Relaxed crystal structures

Ga4AsP3 (P-43m), relaxed in r2SCANh:
{"group": "P-43m", "cell": {"a": 5.495}, "sites": [["Ga", "4e", 0.2542, 0.2542, 0.2542], ["As", "1a", 0, 0, 0], ["P", "3c", 0, 0.5, 0.5]]}

Ga31SbAs8P24 (R3m), relaxed in r2SCANh:
{"group": "R3m", "cell": {"a": 15.668, "c": 18.925}, "sites": [["Sb", "3a", 0, 0, 0.1522], ["Ga", "9b", -0.1663, 0.1663, 0.2931], ["Ga", "9b", 0.1678, -0.1678, 0.4635], ["Ga", "3a", 0, 0, 0.6273], ["Ga", "9b", -0.0846, 0.0846, -0.0374], ["Ga", "9b", -0.2518, 0.2518, 0.1263], ["Ga", "9b", 0.0845, -0.0845, 0.2907], ["Ga", "9b", -0.0841, 0.0841, 0.456], ["Ga", "18c", 0.2557, 0.259, 0.1232], ["Ga", "18c", 0.0836, 0.4195, 0.2914], ["As", "3a", 0, 0, 0.0101], ["As", "9b", -0.1665, 0.1665, 0.1654], ["As", "9b", 0.1682, -0.1682, 0.3358], ["As", "3a", 0, 0, 0.4992], ["P", "9b", 0.0961, -0.0961, 0.1664], ["P", "9b", -0.0828, 0.0828, 0.3305], ["P", "9b", 0.251, -0.251, 0.5036], ["P", "9b", 0.0829, -0.0829, 0.6677], ["P", "18c", -0.0818, -0.4148, 0.3324], ["P", "18c", -0.2487, -0.2461, 0.5]]}

IrGa32As7P24 (P-43m), relaxed in r2SCANh:
{"group": "P-43m", "cell": {"a": 10.984}, "sites": [["Ir", "1a", 0, 0, 0], ["As", "3d", 0.5, 0, 0], ["As", "3c", 0, 0.5, 0.5], ["As", "1b", 0.5, 0.5, 0.5], ["P", "12i", 0.2497, 0.2497, -0.0006], ["P", "12i", 0.25, 0.25, 0.4999], ["Ga", "4e", 0.1259, 0.1259, 0.1259], ["Ga", "4e", 0.627, 0.627, 0.627], ["Ga", "12i", 0.1272, 0.1272, 0.627], ["Ga", "12i", 0.6273, 0.6273, 0.1273]]}

Ga32As7P24N (P-43m), relaxed in r2SCANh:
{"group": "P-43m", "cell": {"a": 10.914}, "sites": [["N", "1a", 0, 0, 0], ["As", "3d", 0.5, 0, 0], ["As", "3c", 0, 0.5, 0.5], ["As", "1b", 0.5, 0.5, 0.5], ["P", "12i", 0.2439, 0.2439, -0.0001], ["P", "12i", 0.2496, 0.2496, 0.4998], ["Ga", "4e", 0.1083, 0.1083, 0.1083], ["Ga", "4e", 0.6271, 0.6271, 0.6271], ["Ga", "12i", 0.1272, 0.1272, 0.6279], ["Ga", "12i", 0.63, 0.63, 0.1266]]}

AuGa31As8P24 (R3m), relaxed in r2SCANh:
{"group": "R3m", "cell": {"a": 15.599, "c": 18.919}, "sites": [["Au", "3a", 0, 0, 0], ["Ga", "3a", 0, 0, 0.4939], ["Ga", "9b", 0.0819, 0.9181, 0.1553], ["Ga", "9b", 0.0822, 0.9178, 0.6587], ["Ga", "9b", 0.1665, 0.8335, 0.3276], ["Ga", "9b", 0.1666, 0.8334, 0.8264], ["Ga", "9b", 0.2478, 0.7522, 0.4933], ["Ga", "9b", 0.2489, 0.7511, 0.9901], ["Ga", "18c", 0.0028, 0.2508, 0.491], ["Ga", "18c", 0.0044, 0.254, 0.9918], ["As", "3a", 0, 0, 0.3659], ["As", "3a", 0, 0, 0.8671], ["As", "9b", 0.1668, 0.8332, 0.1994], ["As", "9b", 0.1672, 0.8328, 0.699], ["P", "9b", 0.0831, 0.9169, 0.5336], ["P", "9b", 0.0861, 0.9139, 0.0303], ["P", "9b", 0.2503, 0.7497, 0.3673], ["P", "9b", 0.2502, 0.7498, 0.8649], ["P", "18c", 0.0003, 0.2511, 0.8666], ["P", "18c", 0.0014, 0.2493, 0.3663]]}

Ga32As8P23N (P-42m), relaxed in r2SCANh:
{"group": "P-42m", "cell": {"a": 10.928, "c": 10.926}, "sites": [["N", "1a", 0, 0, 0], ["P", "1b", 0.5, 0.5, 0.5], ["P", "1c", 0, 0, 0.5], ["P", "1d", 0.5, 0.5, 0], ["P", "2e", 0.5, 0, 0], ["P", "2f", 0.5, 0, 0.5], ["As", "4n", 0.2452, 0.2452, 0.0003], ["As", "4n", 0.2495, 0.2495, 0.5], ["P", "8o", 0, 0.2448, 0.2446], ["P", "8o", 0.4999, 0.2496, 0.2498], ["Ga", "4n", 0.1074, 0.1074, 0.1105], ["Ga", "4n", 0.6229, 0.6229, 0.627], ["Ga", "4n", 0.1227, 0.1227, 0.628], ["Ga", "4n", 0.6251, 0.6251, 0.1271], ["Ga", "8o", 0.6235, 0.123, 0.1271], ["Ga", "8o", 0.1225, 0.6255, 0.6295]]}

Ga32BiAs8P23 (P-42m), relaxed in r2SCANh:
{"group": "P-42m", "cell": {"a": 11.039, "c": 11.044}, "sites": [["Bi", "1a", 0, 0, 0], ["P", "1b", 0.5, 0.5, 0.5], ["P", "1c", 0, 0, 0.5], ["P", "1d", 0.5, 0.5, 0], ["P", "2e", 0.5, 0, 0], ["P", "2f", 0.5, 0, 0.5], ["As", "4n", 0.2533, 0.2533, -0.0001], ["As", "4n", 0.2503, 0.2503, 0.4999], ["P", "8o", 0.0001, 0.2538, 0.254], ["P", "8o", 0.5002, 0.2502, 0.2501], ["Ga", "4n", 0.1349, 0.1349, 0.14], ["Ga", "4n", 0.6229, 0.6229, 0.6272], ["Ga", "4n", 0.123, 0.123, 0.6264], ["Ga", "4n", 0.6212, 0.6212, 0.127], ["Ga", "8o", 0.6226, 0.1227, 0.127], ["Ga", "8o", 0.1231, 0.6209, 0.6252]]}

Ga31BiAs8P24 (R3m), relaxed in r2SCANh:
{"group": "R3m", "cell": {"a": 15.666, "c": 19.035}, "sites": [["Bi", "3a", 0, 0, 0.1373], ["Ga", "9b", -0.1664, 0.1664, 0.2932], ["Ga", "9b", 0.1672, -0.1672, 0.4621], ["Ga", "3a", 0, 0, 0.6272], ["Ga", "9b", -0.0859, 0.0859, -0.0417], ["Ga", "9b", -0.2515, 0.2515, 0.1252], ["Ga", "9b", 0.0844, -0.0844, 0.2925], ["Ga", "9b", -0.0843, 0.0843, 0.4568], ["Ga", "18c", 0.2549, 0.2582, 0.1238], ["Ga", "18c", 0.0829, 0.4189, 0.2911], ["As", "3a", 0, 0, -0.0054], ["As", "9b", -0.1665, 0.1665, 0.1658], ["As", "9b", 0.1681, -0.1681, 0.3355], ["As", "3a", 0, 0, 0.4996], ["P", "9b", 0.0974, -0.0974, 0.1701], ["P", "9b", -0.083, 0.083, 0.3318], ["P", "9b", 0.2502, -0.2502, 0.5008], ["P", "9b", 0.0831, -0.0831, 0.6671], ["P", "18c", -0.0823, -0.4154, 0.3329], ["P", "18c", -0.2492, -0.2464, 0.5]]}

Ga32As8P23N (I-42m), relaxed in r2SCANh:
{"group": "I-42m", "cell": {"a": 10.928, "c": 21.862}, "sites": [["N", "2a", 0, 0, 0], ["P", "2b", 0, 0, 0.5], ["P", "4c", 0, 0.5, 0], ["P", "4d", 0, 0.5, 0.25], ["P", "4e", 0, 0, 0.2497], ["As", "8i", 0.2451, 0.2451, 0.0002], ["As", "8i", 0.2495, 0.2495, 0.25], ["P", "16j", -0.0003, 0.2446, 0.1222], ["P", "16j", 0.4995, 0.2493, 0.125], ["Ga", "8i", 0.1072, 0.1072, 0.0552], ["Ga", "8i", 0.1224, 0.1224, 0.3136], ["Ga", "8i", 0.1253, 0.1253, 0.5636], ["Ga", "8i", 0.1234, 0.1234, 0.8139], ["Ga", "16j", 0.6234, 0.1232, 0.0636], ["Ga", "16j", 0.6217, 0.1263, 0.3148]]}

Ga32As7P24Cl (P-43m), relaxed in r2SCAN:
{"group": "P-43m", "cell": {"a": 11.018}, "sites": [["Cl", "1a", 0, 0, 0], ["As", "3d", 0.5, 0, 0], ["As", "3c", 0, 0.5, 0.5], ["As", "1b", 0.5, 0.5, 0.5], ["P", "12i", 0.2505, 0.2505, -0.0011], ["P", "12i", 0.25, 0.25, 0.4997], ["Ga", "4e", 0.1391, 0.1391, 0.1391], ["Ga", "4e", 0.6273, 0.6273, 0.6273], ["Ga", "12i", 0.1274, 0.1274, 0.6264], ["Ga", "12i", 0.6271, 0.6271, 0.1275]]}

Ga28As6P21N (R3), relaxed in r2SCANh:
{"group": "R3", "cell": {"a": 20.393, "c": 9.443}, "sites": [["N", "3a", 0, 0, -0.0004], ["As", "9b", 0.2388, 0.19, 0.3377], ["As", "9b", -0.2383, -0.1892, -0.3368], ["P", "9b", 0.0242, 0.1164, 0.3243], ["P", "9b", -0.0238, -0.1158, -0.3258], ["P", "9b", -0.2085, -0.0693, 0.0009], ["P", "9b", 0.2082, 0.0691, 0.0001], ["P", "9b", 0.2617, 0.31, 0.6704], ["P", "9b", -0.1663, 0.1662, 0.6676], ["P", "9b", 0.0712, 0.3568, -0.0015], ["Ga", "3a", 0, 0, 0.2156], ["Ga", "9b", 0.2359, 0.1893, 0.5939], ["Ga", "9b", -0.2375, -0.1896, -0.0803], ["Ga", "9b", -0.0206, -0.1028, -0.0726], ["Ga", "9b", 0.2132, 0.0684, 0.2484], ["Ga", "9b", -0.262, -0.3108, -0.4189], ["Ga", "9b", -0.2153, -0.073, 0.2492], ["Ga", "9b", 0.1677, -0.171, -0.4171], ["Ga", "9b", -0.0739, -0.3617, 0.2528], ["Ga", "9b", 0.0239, 0.1153, -0.4242]]}

Ga32As8P23N (C222), relaxed in r2SCANh:
{"group": "C222", "cell": {"a": 21.842, "b": 10.932, "c": 10.93}, "sites": [["N", "2a", 0, 0, 0], ["P", "2b", 0, 0.5, 0], ["P", "2c", 0.5, 0, 0.5], ["P", "2d", 0, 0, 0.5], ["P", "4e", 0.2523, 0, 0], ["P", "4f", 0.2474, 0, 0.5], ["As", "8l", 0.0002, 0.2452, 0.2452], ["As", "4k", 0.25, 0.25, 0.249], ["As", "4k", 0.25, 0.25, 0.75], ["P", "8l", 0.1222, -0.0001, 0.2439], ["P", "8l", 0.1223, 0.2436, -0.0004], ["P", "8l", 0.125, 0.4999, 0.2507], ["P", "8l", 0.1249, 0.2503, 0.4996], ["Ga", "8l", 0.0551, 0.1072, 0.107], ["Ga", "8l", 0.0638, 0.6237, 0.1235], ["Ga", "8l", 0.0637, 0.1233, 0.6236], ["Ga", "8l", 0.0634, 0.6248, 0.6249], ["Ga", "8l", 0.8131, 0.1219, 0.1227], ["Ga", "8l", 0.8157, 0.6263, 0.1225], ["Ga", "8l", 0.8155, 0.1231, 0.6269], ["Ga", "8l", 0.8127, 0.6223, 0.6214]]}

Ga32As8P23N (I222), relaxed in r2SCANh:
{"group": "I222", "cell": {"a": 10.926, "b": 10.928, "c": 21.866}, "sites": [["N", "2a", 0, 0, 0], ["P", "2b", 0.5, 0, 0], ["P", "2c", 0, 0, 0.5], ["P", "2d", 0, 0.5, 0], ["P", "4i", 0, 0, 0.2497], ["P", "4j", 0, 0.5, 0.2501], ["P", "8k", 0.2445, 0.2448, 0], ["P", "8k", 0.2494, 0.2492, 0.2499], ["As", "8k", 0, 0.2449, 0.1224], ["As", "8k", 0.4997, 0.2492, 0.125], ["P", "8k", 0.2443, -0.0004, 0.1223], ["P", "8k", 0.2495, 0.4995, 0.125], ["Ga", "8k", 0.1103, 0.1072, 0.0536], ["Ga", "8k", 0.1265, 0.1223, 0.3116], ["Ga", "8k", 0.1296, 0.1257, 0.5613], ["Ga", "8k", 0.1276, 0.1237, 0.8116], ["Ga", "8k", 0.6278, 0.1229, 0.0614], ["Ga", "8k", 0.1273, 0.6233, 0.0615], ["Ga", "8k", 0.6261, 0.1259, 0.3125], ["Ga", "8k", 0.1304, 0.6217, 0.3128]]}
